Relaxed structures: Cd0.3125Mg0.6875Se/Hg0.5625Zn0.25Mg0.1875S on MgS0.3125Se0.6875(001)

Each layer is strained to the substrate's lattice, and an alloy is one quasirandom cell.

Bulk Hg0.5625Zn0.25Mg0.1875S, strained in its (001) plane (9 Hg, 3 Mg, 16 S and 4 Zn atoms), relaxed in r2SCAN+rVV10:
32
Lattice="8.2647 0 0 0 8.2647 0 0 0 11.0555" pbc="T T T"
Zn 4.161 4.149 0.633
Hg 8.224 4.13 0.634
Zn 4.162 8.242 0.61
Hg 8.226 0.002 0.661
S 2.202 0.007 1.886
S 2.199 4.136 1.922
S 6.049 4.196 2.021
S 6.05 8.18 1.987
Hg 6.139 2.039 3.399
Hg 2.146 2.057 3.41
Hg 2.158 6.222 3.44
Mg 6.157 6.205 3.412
S 8.211 6.204 4.741
S 0.006 2.061 4.802
S 4.242 6.369 4.928
S 4.137 1.954 4.995
Hg 4.153 4.185 6.247
Zn 4.157 0.024 6.303
Hg 8.197 4.147 6.281
Hg 8.209 8.26 6.32
S 2.199 8.168 7.578
S 6.043 0.064 7.715
S 2.06 4.19 7.689
S 6.167 4.059 7.823
Hg 2.177 2.014 9.027
Zn 6.122 2.039 9.019
Mg 2.125 6.201 9.041
Mg 6.138 6.211 9.019
S 8.137 2.051 10.214
S 8.258 6.212 10.198
S 4.14 6.191 10.445
S 4.278 2.064 10.491

A superlattice of the two layers (9 Cd, 14 Hg, 19 Mg, 24 S, 24 Se and 6 Zn atoms), relaxed in r2SCAN:
96
Lattice="8.2647 0 0 0 8.2647 0 0 0 35.1548" pbc="T T T"
Cd 0.011 4.159 0.823
Cd 0.02 8.236 0.773
Mg 4.11 4.152 0.874
Cd 4.121 8.226 0.887
Se 2.1 4.139 2.436
Se 6.156 4.185 2.384
Se 6.238 8.205 2.427
Se 2.035 8.245 2.475
Mg 2.064 2.072 3.931
Cd 6.206 2.077 3.957
Mg 2.064 6.179 3.967
Mg 6.207 6.18 3.955
Se 0.065 2.065 5.515
Se 4.073 2.061 5.508
Se 4.144 6.193 5.454
Se 8.259 6.189 5.461
Mg 4.146 4.142 6.978
Mg 8.258 4.143 6.984
Mg 4.147 8.243 6.978
Mg 8.259 8.243 6.981
Se 6.203 4.13 8.496
Se 2.07 4.197 8.451
Se 2.072 8.197 8.456
Se 6.202 8.257 8.499
Cd 2.063 2.067 10.001
Mg 6.207 2.062 9.997
Mg 2.07 6.195 10.023
Mg 6.206 6.192 10.014
Se 4.135 6.139 11.504
Se 0.009 6.202 11.509
Se 4.193 2.114 11.551
Se 8.214 2.061 11.564
Mg 4.125 4.141 13.079
Cd 4.132 8.247 13.081
Cd 0.015 4.15 13.172
Cd 0.021 8.246 13.18
Se 2.165 4.123 14.703
Se 6.109 4.197 14.66
Se 6.171 8.205 14.738
Se 2.113 0.005 14.778
Mg 2.139 2.088 16.25
Cd 6.116 2.094 16.244
Mg 2.146 6.173 16.225
Mg 6.129 6.173 16.258
Se 0.01 6.146 17.583
Se 0.045 2.12 17.676
Se 4.129 6.187 17.849
Se 4.083 2.077 17.925
Hg 0.002 8.233 19.193
Zn 4.145 8.243 19.24
Zn 4.128 4.158 19.266
Hg 8.252 4.169 19.365
S 2.195 8.234 20.537
S 2.216 4.165 20.628
S 6.034 4.206 20.649
S 6.082 8.182 20.56
Hg 2.14 2.027 22.027
Hg 6.143 2.022 22.006
Mg 6.159 6.23 22.031
Hg 2.151 6.239 22.156
S 0 2.072 23.434
S 8.185 6.204 23.398
S 4.145 1.949 23.614
S 4.269 6.366 23.579
Zn 4.159 0.025 24.935
Hg 8.186 4.139 24.936
Hg 4.154 4.162 24.886
Hg 8.191 0.009 24.95
S 2.195 8.182 26.199
S 2.061 4.211 26.339
S 6.035 0.074 26.353
S 6.16 4.067 26.485
Hg 2.184 2.021 27.653
Zn 6.12 2.037 27.672
Mg 2.135 6.238 27.677
Mg 6.126 6.234 27.65
S 8.14 2.014 28.849
S 8.255 6.266 28.816
S 4.278 2.054 29.137
S 4.142 6.218 29.087
Hg 8.189 4.145 30.216
Zn 4.165 4.156 30.309
Zn 4.165 8.249 30.342
Hg 8.192 0 30.419
S 2.17 4.115 31.527
S 2.196 0.014 31.614
S 6.065 4.225 31.675
S 6.03 8.199 31.762
Hg 2.143 2.102 33.089
Hg 6.131 2.118 33.113
Hg 2.151 6.163 33.052
Mg 6.149 6.184 33.141
S 8.23 6.185 34.428
S 0.013 2.078 34.515
S 4.197 6.124 34.601
S 4.118 2.115 34.698
